Relaxed crystal structures

NaAg3HfTe4 (P-43m), relaxed in r2SCAN:
{"group": "P-43m", "cell": {"a": 6.651}, "sites": [["Na", "1a", 0, 0, 0], ["Ag", "3c", 0, 0.5, 0.5], ["Hf", "1b", 0.5, 0.5, 0.5], ["Te", "4e", 0.2627, 0.2627, 0.2627]]}

Tl2HfTe3 (P21/m), relaxed in r2SCAN:
{"group": "P2_1/m", "cell": {"a": 8.56, "b": 4.207, "c": 11.455, "beta": 96.11}, "sites": [["Tl", "2e", 0.0653, 0.25, 0.1536], ["Tl", "2e", 0.7455, 0.25, 0.4955], ["Hf", "2e", 0.4081, 0.25, 0.832], ["Te", "2e", 0.1215, 0.25, 0.6901], ["Te", "2e", 0.4432, 0.25, 0.292], ["Te", "2e", 0.6932, 0.25, 0.013]]}

Hf3PtN (Pnma), relaxed in r2SCAN:
{"group": "Pnma", "cell": {"a": 6.303, "b": 8.845, "c": 5.998}, "sites": [["Hf", "4c", 0.4938, 0.25, 0.098], ["Hf", "8d", 0.2981, 0.0469, 0.701], ["Pt", "4c", 0.0732, 0.25, 0.9649], ["N", "4b", 0, 0, 0.5]]}
